Relaxed surfaces of Ba3Sc4O9 (R-3m)

Miller indices refer to the conventional cell with roughly a = 5.8 Å, c = 24.0 Å. A slab's termination, or an adsorbate's site, needn't be the most stable one. Unless it was free, the lattice is the bulk crystal's, which may come from another functional.

A (11-20) slab (12 Ba, 36 O and 16 Sc atoms), relaxed in r2SCAN+rVV10:
64
Lattice="8.5861 0 0 -3.8768 9.2103 0 0 0 27.3389" pbc="T T F"
O -0.809 2.067 8.022
O 4.206 2.802 8.317
O 0.486 6.354 8.369
Ba 0.639 3.797 8.865
Sc 6.243 2.548 9.08
O 6.62 4.634 9.247
Ba 0.012 0.138 9.406
Sc -1.306 6.535 9.425
O -0.886 8.643 9.429
Ba 4.051 5.065 9.47
Sc 1.106 7.798 9.53
O 5.562 0.554 9.556
Sc 3.639 1.451 9.568
O 1.942 1.969 10.617
O 5.584 6.908 10.551
O 2.662 7.22 10.662
O -1.003 2.422 10.781
O 4.592 2.707 10.987
O -0.019 6.574 11.004
O -0.014 0.038 12.103
Sc 0.454 2.093 12.135
Sc 4.238 7.224 12.116
Ba 6.642 4.571 12.225
O 3.609 5.192 12.24
Ba 6.026 0.82 12.268
Sc 3.183 3.184 12.322
O 1.156 4.068 12.35
Sc 1.516 6.06 12.267
Ba -1.344 8.534 12.261
O 2.586 7.513 13.443
O 2.151 1.728 13.467
O -2.893 6.94 13.603
O -0.955 2.334 13.736
O 4.524 2.908 13.895
O 0.213 6.333 13.872
Sc 1.245 7.789 15.017
O -0.782 8.673 14.989
O 5.548 0.587 15.099
Sc 3.454 1.455 15.072
Ba 0.594 3.929 15.078
Ba 4.088 5.425 15.071
Ba 4.704 9.176 15.114
Sc 6.177 2.619 15.223
O -1.953 4.643 15.236
Sc -1.485 6.699 15.204
O 1.919 1.968 16.335
O 2.653 7.313 16.352
O -2.942 7.027 16.557
O 4.6 2.615 16.676
O 0.003 6.574 16.722
O 7.522 2.303 16.788
Sc 3.044 3.193 17.809
O 3.623 5.159 17.783
Sc 1.701 6.056 17.771
Ba 5.99 0.46 17.868
Sc 0.633 1.929 17.914
O 1.053 4.037 17.91
Ba -1.927 4.743 17.933
O 8.559 0.028 18.092
Sc 4.305 7.153 18.258
Ba -1.3 8.403 18.474
O 2.425 1.749 18.97
O 2.268 7.408 19.022
O -2.747 6.672 19.317

A (10-14) slab (18 Ba, 54 O and 24 Sc atoms), relaxed in r2SCAN+rVV10:
96
Lattice="5.7695 0 0 0 20.6888 0 0 0 27.2671" pbc="T T F"
O 2.885 0.374 7.636
Ba 0 20.149 8.046
O 2.885 14.673 8.448
Sc 2.885 2.102 8.481
O 2.885 4.198 8.46
Sc 2.885 12.739 8.52
O 1.481 18.099 9.049
O 4.288 18.099 9.049
Ba 0 4.002 9.154
O 1.559 7.625 9.189
O 4.21 7.625 9.189
Ba 0 14.431 9.186
Sc 2.885 6.086 9.396
Sc 2.885 16.616 9.363
O 1.45 12.095 9.56
O 4.32 12.095 9.56
O 1.406 1.705 9.727
O 4.363 1.705 9.727
Ba 2.885 9.607 10.004
Ba 2.885 20.109 10.232
Sc 0 7.471 10.343
Sc 0 17.781 10.373
O 1.413 16.052 10.723
O 4.356 16.052 10.723
O 1.433 5.552 10.8
O 4.337 5.552 10.8
O 0 19.819 10.808
O 0 9.46 10.941
Sc 0 11.509 11.123
Sc 0 1.224 11.194
O 0 13.523 11.644
O 0 3.165 11.804
Ba 2.885 3.219 11.783
Ba 2.885 13.455 11.924
Sc 0 5.183 12.236
Sc 0 15.531 12.242
O 0 7.32 12.598
O 0 17.684 12.567
O 1.401 0.631 12.709
O 4.368 0.631 12.709
O 1.39 11.031 12.704
O 4.379 11.031 12.704
Ba 2.885 6.994 12.897
Ba 2.885 17.343 12.915
Sc 0 9.338 13.14
Sc 0 19.677 13.154
O 1.448 15.145 13.584
O 4.321 15.145 13.584
O 1.437 4.853 13.683
O 4.333 4.853 13.683
Sc 2.885 0.321 14.113
Sc 2.885 10.66 14.128
Ba 0 2.655 14.352
Ba 0 13.004 14.37
O 1.494 8.967 14.563
O 4.275 8.967 14.563
O 1.484 19.367 14.558
O 4.286 19.367 14.558
O 2.885 2.314 14.7
O 2.885 12.678 14.67
Sc 2.885 4.467 15.025
Sc 2.885 14.815 15.031
Ba 0 6.542 15.343
Ba 0 16.779 15.484
O 2.885 16.833 15.464
O 2.885 6.475 15.623
Sc 2.885 8.489 16.145
Sc 2.885 18.773 16.073
O 2.885 10.537 16.326
O 2.885 0.179 16.459
O 1.472 3.946 16.544
O 4.298 3.946 16.544
O 1.452 14.446 16.467
O 4.317 14.446 16.467
Sc 2.885 2.217 16.895
Sc 2.885 12.527 16.924
Ba 0 20.578 17.035
Ba 0 10.391 17.264
O 1.478 18.293 17.541
O 4.291 18.293 17.541
O 1.435 7.903 17.708
O 4.334 7.903 17.708
Sc 0 3.381 17.904
Sc 0 13.912 17.871
Ba 2.885 5.567 18.081
O 1.325 12.373 18.078
O 4.444 12.373 18.078
Ba 2.885 15.996 18.113
O 1.403 1.899 18.218
O 4.366 1.899 18.218
Sc 0 7.259 18.747
O 0 5.325 18.819
O 0 15.8 18.807
Sc 0 17.896 18.786
Ba 2.885 20.538 19.221
O 0 19.624 19.631

A (11-20) slab (12 Ba, 36 O and 16 Sc atoms), relaxed in r2SCAN+rVV10:
64
Lattice="8.5861 0 0 -3.8768 9.2103 0 0 0 27.4272" pbc="T T F"
O -2.74 6.652 8.17
O 4.619 2.542 8.363
O 1.113 7.438 8.366
O 8.465 0.098 9.004
Ba -1.198 8.283 9.047
Ba 6.312 4.442 9.08
Ba 5.887 0.499 9.227
O 1.133 3.845 9.226
Sc 4.399 7.212 9.31
Sc 0.468 1.939 9.547
Sc 3.243 3.239 9.474
O 3.572 5.268 9.496
Sc 1.562 6.023 9.534
O 2.149 1.551 10.498
O 7.538 2.29 10.718
O 2.646 7.442 10.759
O -2.951 7.105 10.886
O 0.145 6.315 10.974
O 4.329 3.008 11.152
O 5.462 0.592 12.149
Sc 3.399 1.412 12.246
Sc 6.092 2.618 12.238
Ba 0.546 3.933 12.339
O 6.578 4.62 12.276
Ba 4.017 5.403 12.272
Sc -1.516 6.63 12.261
Sc 1.23 7.759 12.256
Ba 4.548 9.143 12.309
O -0.779 8.607 12.386
O 1.995 1.797 13.652
O 7.574 2.313 13.656
O 2.64 7.33 13.653
O 4.579 2.725 13.774
O 0.057 6.402 13.775
O 5.636 6.918 13.772
O 1.159 4.002 15.041
Ba 6.487 4.537 15.118
Ba -1.393 8.538 15.088
O 8.517 0.015 15.151
Ba 5.956 0.798 15.155
Sc 0.423 2.025 15.166
Sc 3.168 3.153 15.171
Sc 1.461 6.017 15.181
Sc 4.153 7.223 15.189
O 3.524 5.197 15.278
O 2.391 7.613 16.275
O 2.083 1.71 16.453
O -1.013 2.5 16.541
O 4.585 2.837 16.668
O 5.599 6.895 16.709
O 0.211 6.156 16.929
O 5.51 0.663 17.931
Sc 3.501 1.417 17.893
Sc -1.471 6.544 17.88
Sc 1.305 7.845 17.953
Sc 6.338 2.606 18.118
Ba 3.949 5.105 18.201
O -0.806 8.45 18.201
Ba 4.374 9.048 18.347
Ba 0.74 3.678 18.38
O 6.527 4.703 18.423
O 3.051 2.832 19.061
O 2.68 7.148 19.064
O -0.802 2.046 19.257
